Relaxed structures from a DFT study of BN adsorbed on Al/Rh-terminated RhAl(110)

They can include metastable forms and reference structures, such as a clean host or a free molecule. Learned potentials proposed many of the starting structures, and made any amorphous part.

A slab (Al32BNRh32), relaxed in rev-vdW-DF2 with the first 32 atoms held:
66
Lattice="10.3569 0 0 -3.4523 9.7646 0 0 0 20" pbc="T T F"
Rh 0.863 1.221 6
Al 3.452 1.221 6
Rh 6.042 1.221 6
Al 8.631 1.221 6
Al 0 3.662 6
Rh 2.589 3.662 6
Al 5.178 3.662 6
Rh 7.768 3.662 6
Rh -0.863 6.103 6
Al 1.726 6.103 6
Rh 4.315 6.103 6
Al 6.905 6.103 6
Al -1.726 8.544 6
Rh 0.863 8.544 6
Al 3.452 8.544 6
Rh 6.042 8.544 6
Al 0 0 8.114
Rh 2.589 0 8.114
Al 5.178 0 8.114
Rh 7.768 0 8.114
Rh -0.863 2.441 8.114
Al 1.726 2.441 8.114
Rh 4.315 2.441 8.114
Al 6.905 2.441 8.114
Al -1.726 4.882 8.114
Rh 0.863 4.882 8.114
Al 3.452 4.882 8.114
Rh 6.042 4.882 8.114
Rh -2.589 7.324 8.114
Al 0 7.324 8.114
Rh 2.589 7.324 8.114
Al 5.179 7.324 8.114
Rh 0.841 1.234 10.171
Al 3.445 1.235 10.237
Rh 6.021 1.224 10.208
Al 8.626 1.234 10.223
Rh 2.598 3.673 10.214
Rh 7.75 3.662 10.191
Rh -0.87 6.111 10.182
Al 1.72 6.116 10.235
Rh 4.34 6.085 10.174
Al -1.733 8.529 10.213
Al 3.462 8.528 10.224
Rh 6.052 8.532 10.177
Rh 0.852 8.554 10.241
Al -0.008 3.683 10.256
Al 5.174 3.652 10.262
Al 6.911 6.094 10.256
Rh 7.812 0.007 12.214
Rh 2.393 0.119 12.207
Rh 9.447 2.47 12.249
Rh -2.547 7.339 12.248
Rh 2.66 7.256 12.22
Rh 6.021 4.853 12.268
Rh 0.831 4.979 12.265
Al 10.303 0.033 12.431
Rh 4.197 2.36 12.379
Al -1.731 4.904 12.429
Al 5.216 7.322 12.406
Al 1.902 9.668 12.404
Al 6.849 2.412 12.468
Al 1.622 2.557 12.46
Al 3.443 4.844 12.481
Al 0.101 7.544 12.719
B 3.828 0.833 13.722
N 0.436 9.235 13.767

A slab (Al32BNRh32), relaxed in rev-vdW-DF2 with the first 32 atoms held:
66
Lattice="10.3569 0 0 -3.4523 9.7646 0 0 0 20" pbc="T T F"
Rh 0.863 1.221 6
Al 3.452 1.221 6
Rh 6.042 1.221 6
Al 8.631 1.221 6
Al 0 3.662 6
Rh 2.589 3.662 6
Al 5.178 3.662 6
Rh 7.768 3.662 6
Rh -0.863 6.103 6
Al 1.726 6.103 6
Rh 4.315 6.103 6
Al 6.905 6.103 6
Al -1.726 8.544 6
Rh 0.863 8.544 6
Al 3.452 8.544 6
Rh 6.042 8.544 6
Al 0 0 8.114
Rh 2.589 0 8.114
Al 5.178 0 8.114
Rh 7.768 0 8.114
Rh -0.863 2.441 8.114
Al 1.726 2.441 8.114
Rh 4.315 2.441 8.114
Al 6.905 2.441 8.114
Al -1.726 4.882 8.114
Rh 0.863 4.882 8.114
Al 3.452 4.882 8.114
Rh 6.042 4.882 8.114
Rh -2.589 7.324 8.114
Al 0 7.324 8.114
Rh 2.589 7.324 8.114
Al 5.179 7.324 8.114
Rh 0.856 1.225 10.19
Al 3.455 1.23 10.236
Rh 6.042 1.22 10.185
Al 8.626 1.222 10.248
Rh 2.58 3.668 10.186
Al 5.17 3.656 10.236
Rh 7.767 3.669 10.189
Rh -0.86 6.101 10.209
Rh 4.309 6.108 10.19
Al 6.899 6.114 10.25
Al -1.738 8.545 10.25
Rh 0.856 8.542 10.189
Al 3.45 8.548 10.248
Rh 6.052 8.536 10.209
Al 0.004 3.662 10.254
Al 1.728 6.1 10.254
Rh 2.585 0.029 12.233
Rh 4.316 2.441 12.248
Rh 6.012 4.877 12.233
Rh 7.756 0.009 12.255
Rh 9.483 2.448 12.255
Rh 0.96 4.814 12.328
Rh 2.579 7.332 12.255
Rh 7.687 7.38 12.305
Al 10.33 0.029 12.439
Al 8.549 4.851 12.369
Al 5.141 7.34 12.439
Al 0.002 7.411 12.369
Al 5.181 0.022 12.451
Al 1.745 2.422 12.465
Al 6.884 2.431 12.451
Al 3.477 4.87 12.465
B -0.217 5.645 13.73
N -1.307 6.415 13.67

A slab (Al32BNRh32), relaxed in rev-vdW-DF2 with the first 32 atoms held:
66
Lattice="10.3569 0 0 -3.4523 9.7646 0 0 0 20" pbc="T T F"
Rh 0.863 1.221 6
Al 3.452 1.221 6
Rh 6.042 1.221 6
Al 8.631 1.221 6
Al 0 3.662 6
Rh 2.589 3.662 6
Al 5.178 3.662 6
Rh 7.768 3.662 6
Rh -0.863 6.103 6
Al 1.726 6.103 6
Rh 4.315 6.103 6
Al 6.905 6.103 6
Al -1.726 8.544 6
Rh 0.863 8.544 6
Al 3.452 8.544 6
Rh 6.042 8.544 6
Al 0 0 8.114
Rh 2.589 0 8.114
Al 5.178 0 8.114
Rh 7.768 0 8.114
Rh -0.863 2.441 8.114
Al 1.726 2.441 8.114
Rh 4.315 2.441 8.114
Al 6.905 2.441 8.114
Al -1.726 4.882 8.114
Rh 0.863 4.882 8.114
Al 3.452 4.882 8.114
Rh 6.042 4.882 8.114
Rh -2.589 7.324 8.114
Al 0 7.324 8.114
Rh 2.589 7.324 8.114
Al 5.179 7.324 8.114
Rh 0.861 1.228 10.181
Al 3.454 1.219 10.248
Rh 6.04 1.21 10.208
Al 8.637 1.221 10.231
Al 0 3.662 10.241
Rh 2.581 3.661 10.181
Al 5.182 3.662 10.229
Rh 7.779 3.656 10.178
Rh -0.854 6.095 10.178
Al 1.728 6.097 10.231
Rh 4.314 6.106 10.205
Al 6.903 6.104 10.244
Al -1.725 8.541 10.229
Rh 0.872 8.55 10.208
Al 3.456 8.541 10.239
Rh 6.039 8.544 10.205
Rh 9.488 2.429 12.244
Rh 4.308 2.469 12.239
Rh 0.872 4.892 12.244
Rh 6.06 4.866 12.238
Rh -2.567 7.311 12.238
Rh -0.892 9.763 12.239
Rh 2.617 7.327 12.262
Rh 4.321 9.738 12.262
Al 1.727 2.441 12.405
Al 6.89 2.429 12.416
Al -1.722 4.88 12.408
Al 3.474 4.899 12.424
Al 0.007 7.341 12.416
Al 6.897 9.738 12.424
Al 5.028 0.106 12.694
Al 5.293 7.242 12.687
B 3.853 8.261 13.9
N 2.756 9.036 13.87
